Relaxed point defects in Ba3ScBi3 (Cmce)

Each is one defect in a periodic cell, named by the atoms that it adds and removes. Nearby atoms may have rearranged, and its site needn't be the most stable one. Unless it was free, the lattice is the bulk crystal's, which may come from another functional.

Ca in place of one Sc atom (Ba48Bi48CaSc15, charge -1), relaxed in r2SCAN+rVV10:
112
Lattice="0 -14.9628 0 0 -7.4814 14.4951 -21.7559 0 0" pbc="T T T"
Sc -1.849 -11.224 0
Sc -12.73 -7.481 0.001
Sc -9.029 -7.481 0
Sc -19.914 -3.742 0.003
Sc -1.848 -3.738 0
Ca -12.727 0.001 0.001
Sc -9 0 -0.001
Bi -10.721 -13.235 1.534
Bi -0.006 -9.559 1.489
Bi -10.876 -5.825 1.496
Bi -0.005 -2.079 1.495
Bi -18.277 -12.758 1.773
Bi -3.479 -12.768 1.774
Bi -14.371 -9.041 1.764
Bi -7.383 -9.016 1.771
Bi -18.289 -5.3 1.768
Bi -3.49 -5.286 1.768
Bi -7.366 -1.557 1.777
Ba -14.725 -12.647 1.881
Ba -7.032 -12.609 1.927
Ba -17.902 -8.882 1.914
Ba -3.853 -8.873 1.917
Ba -14.741 -5.15 1.935
Ba -7.036 -5.125 1.918
Bi -14.454 -1.654 1.864
Ba -17.911 -1.404 1.928
Ba -3.858 -1.393 1.915
Ba -10.904 -2.415 2.224
Ba 0 -13.651 2.257
Ba -10.881 -9.896 2.267
Ba -0.006 -6.173 2.257
Ba -0.007 -17.378 4.991
Ba -10.877 -13.637 4.974
Ba -0.001 -9.9 4.982
Ba -10.88 -6.146 4.993
Ba -14.729 -16.338 5.329
Ba -7.043 -16.344 5.31
Ba -17.9 -12.611 5.321
Ba -3.852 -12.604 5.322
Ba -14.723 -8.87 5.321
Ba -7.032 -8.86 5.323
Ba -17.899 -5.123 5.318
Ba -3.853 -5.119 5.321
Bi -18.279 -16.494 5.489
Bi -3.496 -16.487 5.478
Bi -14.368 -12.736 5.464
Bi -7.377 -12.75 5.487
Bi -18.267 -9.01 5.47
Bi -3.49 -9.01 5.47
Bi -14.367 -5.283 5.494
Bi -7.38 -5.271 5.478
Bi -10.869 -17.033 5.751
Bi -0.003 -13.282 5.768
Bi -10.873 -9.532 5.774
Bi -0.005 -5.799 5.758
Sc -12.716 -11.221 7.247
Sc -9.033 -11.222 7.248
Sc -19.918 -7.482 7.238
Sc -1.845 -7.48 7.242
Sc -12.716 -3.74 7.247
Sc -9.03 -3.741 7.248
Sc -19.919 -14.962 7.257
Sc -1.846 -14.964 7.252
Bi -0.005 -16.646 8.737
Bi -10.873 -12.912 8.722
Bi -0.003 -9.162 8.726
Bi -10.869 -5.411 8.745
Bi -14.366 -17.161 9.003
Bi -7.379 -17.173 9.016
Bi -18.265 -13.434 9.024
Bi -3.489 -13.434 9.026
Bi -14.366 -9.707 9.033
Bi -7.375 -9.694 9.007
Bi -18.278 -5.95 9.006
Bi -3.493 -5.956 9.018
Ba -17.899 -17.323 9.177
Ba -3.853 -17.325 9.174
Ba -14.721 -13.574 9.175
Ba -7.031 -13.584 9.172
Ba -17.898 -9.834 9.174
Ba -3.851 -9.84 9.174
Ba -14.728 -6.106 9.168
Ba -7.042 -6.101 9.184
Ba -10.878 -16.297 9.503
Ba 0 -12.544 9.512
Ba -10.876 -8.807 9.522
Ba -0.004 -5.067 9.503
Ba -0.007 -16.271 12.238
Ba -10.882 -12.548 12.229
Ba 0.002 -8.794 12.237
Ba -10.905 -20.029 12.271
Ba -3.859 -21.052 12.58
Ba -17.911 -21.04 12.567
Bi -14.455 -20.79 12.633
Ba -14.741 -17.294 12.561
Ba -7.037 -17.319 12.577
Ba -17.902 -13.562 12.58
Ba -3.853 -13.57 12.579
Ba -14.721 -9.795 12.615
Ba -7.032 -9.836 12.567
Bi -7.367 -20.887 12.717
Bi -3.491 -17.159 12.727
Bi -18.289 -17.144 12.726
Bi -14.37 -13.404 12.732
Bi -7.383 -13.427 12.724
Bi -18.274 -9.685 12.722
Bi -3.478 -9.676 12.721
Bi -0.007 -20.366 13
Bi -10.877 -16.619 13
Bi -0.005 -12.885 13.006
Bi -10.723 -9.209 12.962
Sc -19.916 -18.702 14.491

Ca in place of one Sc atom (Ba48Bi48CaSc15, atomic moments summing to 0.6 μB), relaxed in r2SCAN+rVV10:
112
Lattice="0 -14.9628 0 0 -7.4814 14.4951 -21.7559 0 0" pbc="T T T"
Ca -12.718 -14.951 0.004
Sc -1.847 -11.223 -0.001
Sc -12.72 -7.475 0.006
Sc -19.913 -3.744 0.002
Sc -1.846 -3.738 0.001
Bi -10.71 -13.229 1.531
Bi -0.005 -9.56 1.491
Bi -10.868 -5.824 1.495
Bi -0.003 -2.078 1.494
Bi -18.278 -12.759 1.776
Bi -3.484 -12.763 1.77
Bi -14.369 -9.027 1.767
Bi -7.385 -9.014 1.776
Bi -18.289 -5.3 1.771
Bi -3.494 -5.28 1.764
Bi -7.374 -1.56 1.783
Ba -14.731 -12.645 1.883
Ba -7.028 -12.601 1.934
Ba -17.91 -8.883 1.921
Ba -3.849 -8.871 1.915
Ba -14.746 -5.151 1.934
Ba -7.033 -5.134 1.919
Bi -14.455 -1.637 1.865
Ba -17.927 -1.4 1.937
Ba -3.85 -1.391 1.913
Ba -10.905 -2.423 2.231
Ba -0.003 -13.65 2.258
Ba -10.877 -9.891 2.269
Ba -0.011 -6.173 2.257
Ba -0.004 -17.378 4.992
Ba -10.871 -13.64 4.976
Ba 0.002 -9.901 4.985
Ba -10.88 -6.153 4.99
Ba -14.73 -16.347 5.334
Ba -7.031 -16.341 5.321
Ba -17.902 -12.609 5.325
Ba -3.842 -12.602 5.321
Ba -14.718 -8.874 5.32
Ba -7.022 -8.862 5.326
Ba -17.9 -5.121 5.319
Ba -3.846 -5.119 5.318
Bi -18.275 -16.493 5.494
Bi -3.491 -16.49 5.476
Bi -14.362 -12.742 5.466
Bi -7.374 -12.746 5.486
Bi -18.259 -9.008 5.476
Bi -3.486 -9.01 5.468
Bi -14.361 -5.287 5.49
Bi -7.382 -5.266 5.474
Bi -10.873 -17.035 5.749
Bi -0.003 -13.284 5.767
Bi -10.872 -9.536 5.773
Bi -0.004 -5.801 5.757
Sc -12.711 -11.226 7.249
Sc -9.03 -11.22 7.248
Sc -19.92 -7.484 7.239
Sc -1.844 -7.481 7.242
Sc -12.712 -3.748 7.246
Sc -9.03 -3.738 7.244
Sc -19.92 -14.961 7.258
Sc -1.845 -14.965 7.252
Bi -0.007 -16.644 8.738
Bi -10.869 -12.91 8.723
Bi -0.005 -9.161 8.73
Bi -10.864 -5.409 8.745
Bi -14.36 -17.173 9.01
Bi -7.383 -17.171 9.015
Bi -18.266 -13.435 9.025
Bi -3.492 -13.437 9.023
Bi -14.362 -9.715 9.038
Bi -7.376 -9.691 9.008
Bi -18.282 -5.951 9.008
Bi -3.495 -5.957 9.013
Ba -17.906 -17.328 9.181
Ba -3.849 -17.324 9.173
Ba -14.725 -13.575 9.17
Ba -7.028 -13.58 9.172
Ba -17.906 -9.838 9.177
Ba -3.846 -9.84 9.17
Ba -14.739 -6.108 9.153
Ba -7.036 -6.1 9.175
Ba -10.875 -16.294 9.504
Ba -0.002 -12.544 9.51
Ba -10.868 -8.803 9.522
Ba -0.007 -5.067 9.503
Ba -0.005 -16.271 12.238
Ba -10.87 -12.557 12.224
Ba -21.747 -8.794 12.238
Ba -10.904 -20.019 12.263
Ba -3.842 -21.054 12.572
Ba -17.914 -21.044 12.569
Bi -14.443 -20.784 12.624
Ba -14.739 -17.285 12.566
Ba -7.028 -17.315 12.575
Ba -17.903 -13.563 12.58
Ba -3.842 -13.571 12.575
Ba -14.714 -9.803 12.609
Ba -7.019 -9.844 12.566
Bi -7.365 -20.9 12.71
Bi -3.488 -17.16 12.725
Bi -18.28 -17.148 12.732
Bi -14.361 -13.408 12.727
Bi -7.377 -13.441 12.722
Bi -18.259 -9.692 12.73
Bi -3.471 -9.677 12.717
Bi -0.005 -20.366 13.001
Bi -10.877 -16.618 13.001
Bi -0.004 -12.884 13.004
Bi -10.722 -9.218 12.969
Sc -19.914 -18.703 14.493
Sc -9.026 -14.968 14.493
Sc -8.998 -7.486 14.492

Ge in place of one Bi atom (Ba24Bi23GeSc8, charge +1, atomic moments summing to 0.9 μB), loosely relaxed in r2SCAN+rVV10:
56
Lattice="10.8779 -3.7407 0 0 -14.9628 0 0 -7.4814 -14.4951" pbc="T T T"
Bi 0.002 -17.029 -13.011
Bi 0.017 -9.571 -13.003
Bi 7.399 -23.985 -12.712
Bi 3.492 -20.234 -12.745
Bi 7.407 -16.498 -12.729
Bi 3.51 -12.743 -12.737
Ba 7.038 -20.09 -12.578
Ba 3.865 -16.335 -12.597
Ba 7.044 -12.625 -12.586
Ba 3.874 -8.872 -12.59
Ba 0.002 -21.128 -12.278
Ba 0.021 -13.627 -12.246
Ba 10.864 -21.09 -9.516
Ba 0.024 -9.908 -9.5
Ba 3.81 -20.078 -9.243
Ba 7.033 -16.364 -9.175
Ba 3.876 -12.636 -9.169
Ba 7.073 -8.851 -9.176
Bi 7.342 -20.228 -8.998
Bi 3.484 -16.498 -9.027
Bi 7.43 -12.763 -9.008
Bi 3.55 -8.97 -8.962
Bi 10.871 -17.031 -8.726
Bi 0.009 -5.792 -8.737
Sc 1.822 -7.476 -7.257
Sc 9.029 -18.716 -7.238
Sc 1.834 -14.972 -7.244
Sc 9.038 -11.216 -7.225
Bi 10.871 -20.402 -5.77
Bi 0.029 -9.129 -5.72
Ge 3.418 -6.002 -5.577
Bi 7.378 -17.193 -5.458
Bi 3.493 -13.462 -5.469
Bi 7.393 -9.656 -5.475
Ba 3.855 -17.336 -5.357
Ba 7.025 -13.588 -5.317
Ba 3.833 -9.925 -5.324
Ba 6.981 -6.073 -5.33
Ba 10.867 -16.296 -4.982
Ba 10.848 -8.811 -5.007
Ba 10.869 -5.077 -2.265
Ba 10.846 -12.544 -2.203
Ba 7.031 -17.314 -1.906
Ba 3.836 -13.583 -1.914
Ba 7.021 -9.832 -1.907
Ba 3.851 -6.059 -1.949
Bi 7.379 -13.43 -1.768
Bi 3.478 -9.652 -1.799
Bi 7.381 -5.956 -1.781
Bi 3.494 -2.223 -1.817
Bi 0.004 -12.896 -1.483
Bi 0.018 -5.397 -1.523
Sc 9.032 -14.964 0.001
Sc 1.843 -11.205 -0.014
Sc 9.048 -7.485 -0.015
Sc 1.859 -3.741 -0.02

Ge in place of one Bi atom (Ba24Bi23GeSc8, atomic moments summing to 0.5 μB), relaxed in r2SCAN+rVV10:
56
Lattice="10.8779 -3.7407 0 0 -14.9628 0 0 -7.4814 -14.4951" pbc="T T T"
Sc 9.06 -22.476 -14.463
Sc 1.843 -18.745 -14.468
Sc 9.046 -14.973 -14.469
Sc 1.837 -11.236 -14.476
Bi 0.005 -9.54 -12.992
Bi 0.018 -17.094 -12.93
Bi 7.394 -23.997 -12.705
Bi 3.501 -20.27 -12.711
Bi 7.398 -16.518 -12.711
Bi 3.488 -12.786 -12.724
Ba 7.042 -20.106 -12.569
Ba 3.852 -16.382 -12.582
Ba 7.032 -12.619 -12.603
Ba 3.847 -8.877 -12.6
Ba 0.001 -13.694 -12.203
Ba 0.009 -21.097 -12.04
Ba 10.859 -13.689 -9.49
Ba 10.862 -21.302 -9.398
Ba 3.843 -20.088 -9.169
Ba 7.019 -16.342 -9.16
Ba 3.838 -12.599 -9.175
Ba 7.008 -8.841 -9.169
Bi 3.433 -8.974 -9.053
Bi 7.396 -20.228 -9.02
Bi 3.469 -16.493 -9.035
Bi 7.41 -12.694 -9.048
Bi 0.005 -13.272 -8.713
Ge 0.001 -5.881 -8.649
Sc 9.046 -18.697 -7.256
Sc 1.841 -14.958 -7.253
Sc 9.099 -11.128 -7.304
Sc 1.763 -7.401 -7.299
Bi 0.003 -16.628 -5.743
Bi 10.867 -12.865 -5.747
Bi 7.403 -17.147 -5.477
Bi 3.518 -13.417 -5.495
Bi 7.384 -9.64 -5.509
Bi 3.469 -5.917 -5.496
Ba 3.803 -9.79 -5.35
Ba 3.862 -17.29 -5.332
Ba 7.082 -13.522 -5.339
Ba 7.029 -6.053 -5.33
Ba 0.015 -12.531 -4.962
Ba 10.877 -8.803 -4.963
Ba 0.016 -8.828 -2.212
Ba 0.004 -1.338 -2.23
Ba 7.041 -17.313 -1.92
Ba 3.866 -13.576 -1.928
Ba 7.029 -9.829 -1.92
Ba 3.851 -6.099 -1.917
Bi 7.419 -13.443 -1.762
Bi 3.48 -9.712 -1.773
Bi 7.399 -5.958 -1.767
Bi 3.494 -2.228 -1.768
Bi 0 -5.427 -1.475
Bi 0.007 -12.936 -1.445

Ge in place of one Bi atom (Ba48Bi47GeSc16, charge -1), relaxed in r2SCAN+rVV10:
112
Lattice="0 -14.9628 0 0 -7.4814 14.4951 -21.7559 0 0" pbc="T T T"
Sc -19.933 -11.24 0.034
Sc -1.829 -11.239 0.034
Sc -19.926 -3.738 0.013
Sc -1.835 -3.738 0.014
Bi -10.882 -13.292 1.488
Bi -10.882 -5.814 1.486
Bi -0.002 -2.039 1.485
Bi -0.003 -9.6 1.582
Bi -18.269 -12.771 1.777
Bi -3.495 -12.768 1.778
Bi -14.372 -9.018 1.764
Bi -7.391 -9.016 1.763
Bi -18.276 -5.288 1.768
Bi -3.484 -5.289 1.769
Bi -14.372 -1.538 1.762
Bi -7.39 -1.538 1.76
Ba -14.746 -12.61 1.923
Ba -7.019 -12.608 1.922
Ba -17.925 -8.877 1.926
Ba -3.837 -8.875 1.926
Ba -14.745 -5.132 1.911
Ba -7.014 -5.131 1.91
Ba -17.929 -1.378 1.915
Ba -3.832 -1.375 1.913
Ba -10.881 -9.9 2.253
Ba -0.002 -6.199 2.295
Ba -10.88 -2.422 2.253
Ba -0.006 -13.631 2.522
Ba -0.005 -17.338 4.99
Ba -10.888 -13.625 4.988
Ba -10.882 -6.148 4.987
Ba -0.007 -10.125 5.128
Ba -14.76 -16.331 5.323
Ba -7.006 -16.33 5.321
Ba -17.962 -12.606 5.329
Ba -3.81 -12.603 5.329
Ba -14.75 -8.859 5.321
Ba -7.018 -8.858 5.321
Ba -17.927 -5.079 5.327
Ba -3.837 -5.074 5.327
Bi -18.281 -16.461 5.454
Bi -3.484 -16.455 5.453
Bi -14.384 -12.735 5.475
Bi -7.388 -12.734 5.472
Bi -18.282 -9.001 5.472
Bi -3.486 -8.998 5.474
Bi -14.375 -5.264 5.465
Bi -7.389 -5.262 5.463
Bi -10.881 -17.012 5.759
Bi -10.886 -9.534 5.759
Bi -0.004 -5.752 5.784
Ge 0.001 -13.354 5.859
Sc -12.732 -18.688 7.238
Sc -9.031 -18.688 7.239
Sc -20.023 -14.865 7.159
Sc -1.74 -14.859 7.154
Sc -12.732 -11.212 7.246
Sc -9.041 -11.213 7.246
Sc -19.93 -7.465 7.232
Sc -1.834 -7.464 7.232
Bi -0.006 -16.619 8.743
Bi -10.886 -12.897 8.726
Bi -10.882 -5.405 8.722
Bi -0.004 -9.131 8.754
Bi -14.39 -17.172 9.014
Bi -7.37 -17.17 9.011
Bi -18.273 -13.423 9.004
Bi -3.489 -13.419 9.002
Bi -14.376 -9.68 9.019
Bi -7.39 -9.681 9.017
Bi -18.272 -5.934 9.01
Bi -3.488 -5.931 9.011
Ba -17.982 -17.245 9.133
Ba -3.778 -17.24 9.133
Ba -14.753 -13.572 9.16
Ba -7.01 -13.57 9.158
Ba -17.926 -9.836 9.172
Ba -3.838 -9.833 9.174
Ba -14.75 -6.081 9.167
Ba -7.012 -6.082 9.167
Ba -0.003 -12.55 9.448
Ba -10.88 -16.282 9.504
Ba -10.882 -8.792 9.501
Ba -0.002 -5.037 9.521
Ba -10.881 -20.003 12.232
Ba -10.881 -12.527 12.228
Ba -0.003 -16.283 12.254
Ba -0.004 -8.79 12.253
Ba -17.923 -21.037 12.569
Ba -3.838 -21.035 12.568
Ba -14.757 -17.3 12.57
Ba -7.004 -17.298 12.568
Ba -17.934 -13.561 12.554
Ba -3.828 -13.559 12.552
Ba -14.747 -9.818 12.571
Ba -7.016 -9.818 12.57
Bi -14.373 -20.887 12.724
Bi -7.39 -20.885 12.724
Bi -18.29 -17.166 12.741
Bi -3.47 -17.163 12.741
Bi -14.376 -13.411 12.722
Bi -7.386 -13.41 12.72
Bi -18.275 -9.675 12.734
Bi -3.486 -9.673 12.735
Bi -0.004 -20.383 13.034
Bi -10.882 -16.614 13
Bi -0.003 -12.877 12.995
Bi -10.883 -9.134 13
Sc -12.732 -22.433 14.491
Sc -9.033 -22.433 14.49
Sc -12.733 -14.954 14.488
Sc -9.031 -14.953 14.488

Sn in place of one Bi atom (Ba24Bi23Sc8Sn, charge +1, atomic moments summing to 0.9 μB), relaxed in r2SCAN+rVV10:
56
Lattice="10.8779 -3.7407 0 0 -14.9628 0 0 -7.4814 -14.4951" pbc="T T T"
Sc 9.037 -22.437 -14.494
Bi 0.011 -17.031 -13.011
Bi 0.026 -9.559 -13.011
Bi 3.496 -20.236 -12.755
Bi 7.403 -23.974 -12.71
Bi 7.408 -16.492 -12.723
Bi 3.507 -12.748 -12.725
Ba 7.039 -20.086 -12.573
Ba 3.863 -16.349 -12.587
Ba 7.046 -12.615 -12.577
Ba 3.875 -8.871 -12.602
Ba 0.007 -21.125 -12.282
Ba 0.018 -13.636 -12.258
Ba 10.842 -21.089 -9.518
Ba 10.848 -13.678 -9.532
Ba 3.795 -20.088 -9.257
Ba 7.018 -16.367 -9.17
Ba 3.856 -12.642 -9.171
Ba 7.038 -8.84 -9.17
Bi 7.329 -20.222 -8.987
Bi 3.474 -16.509 -9.024
Bi 7.392 -12.771 -9.013
Bi 3.513 -9.001 -9.003
Bi 10.842 -9.526 -8.756
Bi 10.872 -17.042 -8.741
Sc 1.744 -7.538 -7.345
Sc 9.029 -18.705 -7.246
Sc 1.827 -14.978 -7.25
Sc 9.002 -11.219 -7.249
Bi 10.871 -20.403 -5.767
Bi 10.866 -12.882 -5.74
Bi 7.398 -17.175 -5.459
Bi 3.493 -13.471 -5.469
Bi 7.372 -9.663 -5.476
Sn 3.48 -6.02 -5.538
Ba 3.882 -17.27 -5.332
Ba 7.034 -13.58 -5.311
Ba 3.823 -9.927 -5.338
Ba 7.12 -6.071 -5.276
Ba 10.869 -16.298 -4.986
Ba 10.822 -8.823 -5.016
Ba 0.023 -1.329 -2.252
Ba 10.864 -12.538 -2.218
Ba 7.047 -17.301 -1.905
Ba 3.85 -13.575 -1.908
Ba 7.025 -9.829 -1.905
Bi 7.389 -13.416 -1.765
Bi 3.487 -9.653 -1.804
Ba 3.902 -6.068 -1.845
Bi 7.415 -5.932 -1.753
Bi 3.51 -2.214 -1.795
Bi 0.003 -12.886 -1.491
Bi 0.027 -5.392 -1.528
Sc 1.847 -11.204 -0.022
Sc 9.061 -7.487 -0.003
Sc 1.862 -3.739 -0.015

Sn in place of one Bi atom (Ba24Bi23Sc8Sn, charge +3), loosely relaxed in r2SCAN+rVV10:
56
Lattice="10.8779 -3.7407 0 0 -14.9628 0 0 -7.4814 -14.4951" pbc="T T T"
Sc 9.245 -22.603 -14.24
Bi 0.154 -9.73 -13.025
Bi 3.893 -20.203 -12.919
Bi 0.218 -17.135 -12.879
Bi 3.757 -12.736 -12.811
Ba 4.268 -8.9 -12.771
Bi 7.564 -16.426 -12.555
Ba 3.98 -16.305 -12.642
Ba 7.256 -12.632 -12.598
Ba 0.631 -21.42 -12.434
Ba 7.359 -19.969 -12.446
Ba 0.237 -13.708 -12.172
Bi 7.873 -8.985 -11.987
Sn 9.378 -10.267 -9.708
Ba 10.569 -13.743 -9.588
Ba 10.68 -21.539 -9.393
Ba 4.003 -19.953 -9.361
Bi 3 -8.755 -9.43
Ba 3.608 -12.444 -9.304
Bi 3.359 -16.479 -9.165
Ba 6.935 -16.296 -9.079
Bi 7.401 -20.143 -8.936
Bi 7.206 -12.4 -8.947
Bi 10.848 -16.992 -8.712
Ba 6.388 -8.555 -8.671
Sc 1.51 -7.286 -7.536
Sc 1.806 -14.983 -7.315
Sc 9.081 -18.656 -7.207
Sc 8.733 -10.975 -6.99
Bi 10.876 -20.422 -5.774
Bi 10.758 -12.674 -5.816
Bi 3.319 -5.903 -5.812
Bi 3.527 -13.38 -5.631
Bi 7.411 -17.068 -5.477
Ba 3.84 -17.292 -5.427
Ba 3.635 -9.72 -5.395
Bi 7.191 -9.524 -5.16
Ba 7.014 -5.926 -5.246
Ba 7.003 -13.521 -5.111
Ba 0.049 -12.441 -5.035
Ba 10.798 -8.768 -4.659
Ba 10.805 -12.675 -2.16
Ba 0.105 -1.352 -2.24
Ba 7.186 -17.385 -2.027
Ba 3.865 -13.62 -2.049
Ba 3.928 -6.101 -2.036
Bi 3.438 -9.656 -1.9
Bi 3.622 -2.254 -1.871
Bi 7.51 -6.032 -1.753
Ba 6.915 -9.933 -1.662
Bi 7.397 -13.7 -1.455
Bi 0.092 -12.917 -1.489
Bi 0.166 -5.616 -1.335
Sc 2.006 -11.245 -0.015
Sc 9.17 -7.597 -0.016
Sc 2.013 -3.792 -0.039

Sn in place of one Bi atom (Ba24Bi23Sc8Sn, charge +2, atomic moments summing to 0.5 μB), relaxed in r2SCAN+rVV10:
56
Lattice="10.8779 -3.7407 0 0 -14.9628 0 0 -7.4814 -14.4951" pbc="T T T"
Sc 9.068 -14.914 -14.472
Sc 1.834 -11.17 -14.474
Bi 10.866 -20.635 -13.257
Bi 0.009 -9.402 -13.075
Bi 3.448 -20.171 -12.661
Ba 7.003 -20.075 -12.653
Bi 7.422 -16.435 -12.676
Ba 3.885 -16.314 -12.658
Bi 3.504 -12.68 -12.684
Bi 7.41 -23.918 -12.649
Ba 7.056 -12.553 -12.61
Ba 3.841 -8.801 -12.626
Ba 0.027 -13.585 -12.195
Ba 10.869 -24.786 -11.994
Ba 0.033 -17.065 -9.913
Ba 10.851 -13.789 -9.564
Ba 3.896 -19.981 -9.162
Ba 7.116 -16.342 -9.159
Ba 3.852 -12.6 -9.165
Ba 6.86 -8.77 -9.165
Bi 7.383 -20.186 -9.092
Bi 3.585 -16.414 -9.095
Bi 7.488 -12.576 -9.064
Bi 3.289 -8.84 -9.09
Bi 0.037 -13.36 -8.636
Sn 10.837 -8.771 -8.146
Sc 9.076 -18.863 -7.264
Sc 1.86 -15.132 -7.266
Sc 9.069 -11.078 -7.207
Sc 1.73 -7.343 -7.214
Bi 0.024 -17.31 -6.211
Bi 10.839 -12.884 -5.825
Bi 3.47 -5.984 -5.451
Bi 7.543 -17.32 -5.412
Bi 3.416 -13.57 -5.441
Bi 7.33 -9.732 -5.43
Ba 3.963 -17.395 -5.338
Ba 7.026 -13.609 -5.335
Ba 3.765 -9.856 -5.342
Ba 7.019 -6.169 -5.337
Ba 0.025 -12.455 -4.929
Ba 10.855 -9.077 -4.57
Ba 0.008 -1.381 -2.493
Ba 10.854 -12.609 -2.285
Ba 7.037 -17.364 -1.875
Ba 3.826 -13.613 -1.894
Bi 7.378 -13.489 -1.817
Ba 6.995 -9.861 -1.836
Bi 3.464 -9.731 -1.83
Ba 3.874 -6.096 -1.843
Bi 7.426 -6.002 -1.832
Bi 3.471 -2.261 -1.842
Bi 10.873 -16.774 -1.407
Bi 0.015 -5.547 -1.237
Sc 9.042 -15.004 -0.021
Sc 1.819 -11.253 -0.026

Sn in place of one Bi atom (Ba48Bi47Sc16Sn, charge -1), relaxed in r2SCAN+rVV10:
112
Lattice="0 -14.9628 0 0 -7.4814 14.4951 -21.7559 0 0" pbc="T T T"
Sc -19.92 -11.225 0.001
Sc -1.837 -11.225 0.003
Bi -10.877 -13.3 1.49
Bi 0 -9.559 1.502
Bi -10.877 -5.817 1.488
Bi 0.001 -2.063 1.481
Bi -18.263 -12.764 1.75
Bi -3.495 -12.763 1.753
Bi -14.368 -9.021 1.763
Bi -7.389 -9.02 1.764
Bi -18.273 -5.281 1.761
Bi -3.484 -5.281 1.761
Bi -14.367 -1.54 1.764
Bi -7.388 -1.539 1.763
Ba -14.739 -12.617 1.926
Ba -7.017 -12.617 1.926
Ba -17.914 -8.877 1.915
Ba -3.842 -8.876 1.916
Ba -14.74 -5.132 1.914
Ba -7.016 -5.132 1.913
Ba -17.918 -1.385 1.926
Ba -3.836 -1.384 1.924
Ba 0.002 -13.63 2.34
Ba -10.878 -9.908 2.252
Ba 0.002 -6.169 2.273
Ba -10.877 -2.426 2.254
Ba -21.752 -17.322 4.987
Ba -10.88 -13.627 4.992
Ba -0.002 -9.971 5.013
Ba -10.878 -6.157 4.986
Ba -14.749 -16.332 5.321
Ba -7.012 -16.333 5.321
Ba -17.981 -12.619 5.315
Ba -3.779 -12.613 5.318
Ba -14.737 -8.868 5.32
Ba -7.021 -8.869 5.321
Ba -17.913 -5.095 5.316
Ba -3.843 -5.099 5.317
Bi -18.251 -16.497 5.469
Bi -3.502 -16.493 5.471
Bi -14.389 -12.738 5.478
Bi -7.372 -12.737 5.477
Bi -18.267 -8.99 5.466
Bi -3.494 -8.989 5.467
Bi -14.368 -5.267 5.47
Bi -7.389 -5.267 5.468
Bi -10.878 -17.017 5.762
Sn 0 -13.307 5.781
Bi -10.879 -9.541 5.76
Bi 0 -5.767 5.772
Sc -19.957 -14.946 7.219
Sc -1.798 -14.943 7.222
Sc -12.727 -11.22 7.243
Sc -9.033 -11.221 7.245
Sc -19.922 -7.472 7.237
Sc -1.835 -7.471 7.235
Sc -12.721 -3.737 7.242
Sc -9.035 -3.737 7.242
Bi 0.001 -16.667 8.748
Bi -10.88 -12.9 8.729
Bi -0.002 -9.143 8.737
Bi -10.877 -5.42 8.727
Bi -14.373 -17.184 9.021
Bi -7.38 -17.184 9.019
Bi -18.259 -13.446 9.023
Bi -3.498 -13.443 9.025
Bi -14.373 -9.687 9.018
Bi -7.383 -9.688 9.016
Bi -18.263 -5.955 9.015
Bi -3.492 -5.955 9.017
Ba -17.943 -17.291 9.152
Ba -3.813 -17.289 9.156
Ba -14.743 -13.581 9.165
Ba -7.009 -13.58 9.164
Ba -17.923 -9.847 9.161
Ba -3.834 -9.849 9.161
Ba -14.736 -6.096 9.166
Ba -7.02 -6.094 9.165
Ba -0.001 -12.55 9.45
Ba -10.879 -16.287 9.502
Ba -10.88 -8.808 9.498
Ba 0.002 -5.068 9.514
Ba -10.879 -20.009 12.233
Ba -0.002 -16.266 12.231
Ba -10.879 -12.531 12.234
Ba 0 -8.797 12.235
Ba -17.913 -21.044 12.57
Ba -3.844 -21.042 12.571
Ba -14.741 -17.301 12.576
Ba -7.016 -17.302 12.575
Ba -17.917 -13.56 12.56
Ba -3.839 -13.559 12.56
Ba -14.74 -9.824 12.573
Ba -7.018 -9.824 12.573
Bi -14.366 -20.895 12.723
Bi -7.39 -20.894 12.722
Bi -18.272 -17.165 12.724
Bi -3.485 -17.165 12.727
Bi -14.367 -13.418 12.724
Bi -7.388 -13.418 12.723
Bi -18.269 -9.67 12.723
Bi -3.487 -9.67 12.723
Bi -0.002 -20.374 13.009
Bi -10.878 -16.62 12.998
Bi 0 -12.869 12.983
Bi -10.878 -9.138 13
Sc -12.726 -22.44 14.492
Sc -9.029 -22.439 14.491
Sc -12.725 -14.959 14.49
Sc -9.031 -14.959 14.49
Sc -19.916 -11.216 14.489
Sc -1.839 -11.216 14.49
